Relaxed structures: P-3m1 CaMg2As2(10-11) on P63mc ZnO(10-10)

2 cells of CaMg2As2(10-11) on 4 of ZnO(10-10), with [1-210] along [2-42-3]; the film is strained by +1.5% and −4.9% in the plane and +1.4% along its normal. The learned potential PET-MAD placed the film on the substrate, for up to three pairs of terminations. DFT then relaxed up to 6 Å on each side of the interface, with the rest of the substrate held and the rest of the film rigid, and the same atoms of each slab alone.

The interface (24 As, 12 Ca, 24 Mg, 64 O and 64 Zn atoms), relaxed in r2SCAN+rVV10:
188
Lattice="6.4641 5.2019 0 -6.4641 5.2019 0 0 0 53.76" pbc="T T F"
O -1.619 3.217 6.517
O 1.613 3.217 6.517
O -1.619 8.418 6.517
O 1.613 8.418 6.517
Zn -4.855 5.027 6.841
Zn -1.623 5.027 6.841
Zn 1.609 5.027 6.841
Zn 4.841 5.027 6.841
Zn -3.235 2.608 7.319
Zn -0.003 2.608 7.319
Zn 3.229 2.608 7.319
Zn -0.003 7.809 7.319
O -0.007 0.644 7.446
O -3.239 5.846 7.446
O -0.007 5.845 7.446
O 3.225 5.846 7.446
O -3.233 3.234 9.275
O -0.001 3.234 9.275
O 3.231 3.235 9.275
Zn -3.234 5.194 9.348
Zn -0.002 5.194 9.348
Zn 3.231 5.194 9.348
O -0.001 8.436 9.275
Zn -0.002 10.396 9.348
Zn -1.617 2.624 10.193
Zn 1.615 2.624 10.193
O -4.849 5.846 10.225
O -1.617 5.846 10.225
O 1.615 5.846 10.225
O 4.847 5.846 10.225
Zn -1.617 7.826 10.193
Zn 1.615 7.826 10.193
O -1.616 3.228 12.079
O 1.616 3.228 12.079
Zn -4.848 5.204 12.079
Zn -1.616 5.204 12.079
Zn 1.616 5.204 12.079
Zn 4.848 5.204 12.079
O -1.616 8.43 12.079
O 1.616 8.43 12.079
O 0 0.627 13.012
Zn -3.232 2.603 13.012
Zn 0 2.603 13.012
Zn 3.232 2.603 13.012
O -3.232 5.829 13.012
O 0 5.829 13.012
O 3.232 5.829 13.012
Zn 0 7.805 13.012
Zn 0 0.002 14.878
O -3.232 3.228 14.878
O 0 3.228 14.878
O 3.232 3.228 14.878
Zn -3.232 5.204 14.878
Zn 0 5.204 14.878
Zn 3.232 5.204 14.878
O 0 8.43 14.878
Zn -1.616 2.603 15.811
Zn 1.616 2.603 15.811
O -4.848 5.829 15.811
O -1.616 5.829 15.811
O 1.616 5.829 15.811
O 4.848 5.829 15.811
Zn -1.616 7.805 15.811
Zn 1.616 7.805 15.811
O -1.616 3.228 17.677
O 1.616 3.228 17.677
Zn -4.848 5.204 17.677
Zn -1.616 5.204 17.677
Zn 1.616 5.204 17.677
Zn 4.848 5.204 17.677
O -1.616 8.43 17.677
O 1.616 8.43 17.677
O 0 0.627 18.61
Zn -3.232 2.603 18.61
Zn 0 2.603 18.61
Zn 3.232 2.603 18.61
O -3.232 5.829 18.61
O 0 5.829 18.61
O 3.232 5.829 18.61
Zn 0 7.805 18.61
Zn 0 0.002 20.476
O -3.232 3.228 20.476
O 0 3.228 20.476
O 3.232 3.228 20.476
Zn -3.232 5.204 20.476
Zn 0 5.204 20.476
Zn 3.232 5.204 20.476
O 0 8.43 20.476
Zn -1.616 2.603 21.409
Zn 1.616 2.603 21.409
O -4.848 5.829 21.409
O -1.616 5.829 21.409
O 1.616 5.829 21.409
O 4.848 5.829 21.409
Zn -1.616 7.805 21.409
Zn 1.616 7.805 21.409
O -1.643 3.219 23.263
O 1.628 3.222 23.29
Zn -4.878 5.181 23.251
Zn -1.615 5.191 23.253
Zn 1.639 5.205 23.274
Zn 4.833 5.202 23.281
O -1.58 8.434 23.262
O 1.641 8.407 23.306
Zn -0.031 2.577 24.134
O 0 5.82 24.149
O -3.248 5.863 24.101
O -0.011 0.611 24.206
Zn 3.253 7.739 24.235
Zn -3.179 7.834 24.18
Zn 0.01 7.786 24.222
O 3.236 5.774 24.269
Zn -3.305 5.146 25.897
O -0.041 3.214 26.016
Zn 0.01 5.194 26.009
O -3.078 3.164 26.109
O 3.337 3.238 26.104
Zn 6.444 5.187 26.09
O -0.069 8.403 26.094
Zn 3.194 5.249 26.218
Zn 1.635 2.525 26.511
O -1.688 5.604 26.837
O -4.824 5.895 26.879
O 1.532 6.052 26.897
Zn 1.666 8.1 26.953
O 4.865 5.658 27.115
Zn -1.605 7.564 27.073
Zn -1.487 2.406 27.157
Mg -2.257 4.729 28.549
Mg 1.059 6.366 28.755
Ca 5.249 4.815 29.235
As -4.679 3.885 29.307
As -1.403 6.965 29.542
As -0.872 2.579 29.61
Ca 2.035 1.851 29.717
As 2.462 4.78 30.129
Mg 3.228 7.272 30.66
Mg -0.051 4.729 30.808
Mg -4.993 4.334 31.93
Mg -1.781 7.19 32.068
As -4.229 6.758 32.754
As -0.931 9.485 32.829
Ca -0.645 2.053 33.114
Ca 2.606 4.675 33.073
As -0.341 5.132 33.333
As 2.932 7.705 33.288
Mg -2.769 4.889 34.079
Mg 0.463 7.49 34.079
Mg 2.027 1.99 35.383
Mg 5.259 4.591 35.383
As -0.415 1.757 36.154
As 2.817 4.358 36.154
Ca -0.093 4.798 36.41
Ca 3.139 7.398 36.41
As -3.002 5.241 36.673
As 0.23 7.842 36.673
Mg -5.445 5.01 37.445
Mg -2.213 7.611 37.445
Mg -0.649 2.111 38.748
Mg 2.583 4.711 38.748
As 0.141 4.479 39.519
As 3.373 7.079 39.519
Ca -2.768 4.918 39.776
Ca 0.464 7.519 39.776
As -5.677 5.362 40.039
As -2.445 7.963 40.039
Mg 1.575 2.53 40.81
Mg 4.807 5.131 40.81
Mg -0.093 4.832 42.114
Mg 3.139 7.433 42.114
As -2.545 4.606 42.833
As 0.687 7.207 42.833
Ca -5.446 5.044 43.133
Ca -2.214 7.645 43.133
As 1.338 2.909 43.412
As 4.57 5.51 43.412
Mg -1.124 2.702 44.187
Mg 2.108 5.303 44.187
Mg -2.815 5.029 45.404
Mg 0.417 7.63 45.404
As -5.216 4.74 46.284
As -1.984 7.341 46.284
Ca 1.604 2.543 46.431
Ca 4.836 5.144 46.431
As -1.307 3.038 46.798
As 1.925 5.638 46.798
Mg -0.544 5.433 47.312
Mg 2.688 8.034 47.312

The strained slab of P-3m1 CaMg2As2(10-11) alone (24 As, 12 Ca and 24 Mg atoms), relaxed in r2SCAN+rVV10:
60
Lattice="6.4641 5.2019 0 -6.4641 5.2019 0 0 0 32" pbc="T T F"
Mg -2.325 4.291 6.789
Mg 0.908 6.892 6.79
As -4.794 4.086 7.281
As -1.562 6.687 7.281
Ca 1.998 1.971 7.687
Ca 5.23 4.572 7.687
As -0.879 2.369 7.784
As 2.353 4.97 7.785
Mg -0.055 4.689 8.661
Mg 3.178 7.29 8.662
Mg -4.968 4.413 9.903
Mg -1.736 7.014 9.903
As -4.195 6.804 10.686
As -0.963 9.405 10.686
Ca -0.647 2.066 10.949
Ca 2.585 4.666 10.947
As -0.319 5.106 11.238
As 2.913 7.707 11.238
Mg -2.768 4.88 11.982
Mg 0.464 7.481 11.982
Mg 2.028 1.981 13.285
Mg 5.26 4.582 13.285
As -0.414 1.748 14.056
As 2.818 4.349 14.056
Ca -0.092 4.788 14.313
Ca 3.14 7.389 14.313
As -3.001 5.232 14.576
As 0.232 7.833 14.576
Mg -5.444 5.001 15.348
Mg -2.212 7.602 15.348
Mg -0.648 2.101 16.651
Mg 2.584 4.702 16.651
As 0.143 4.469 17.422
As 3.375 7.07 17.422
Ca -2.767 4.909 17.679
Ca 0.465 7.51 17.679
As -5.676 5.353 17.942
As -2.444 7.954 17.942
Mg 1.577 2.521 18.713
Mg 4.809 5.122 18.713
Mg -0.092 4.823 20.017
Mg 3.141 7.424 20.017
As -2.543 4.597 20.736
As 0.689 7.198 20.736
Ca -5.445 5.035 21.035
Ca -2.213 7.635 21.035
As 1.34 2.9 21.315
As 4.572 5.501 21.315
Mg -1.122 2.693 22.089
Mg 2.11 5.294 22.089
Mg -2.814 5.02 23.307
Mg 0.418 7.621 23.307
As -5.215 4.731 24.186
As -1.983 7.332 24.186
Ca 1.605 2.534 24.334
Ca 4.837 5.135 24.334
As -1.306 3.028 24.701
As 1.926 5.629 24.701
Mg -0.543 5.424 25.215
Mg 2.689 8.025 25.215
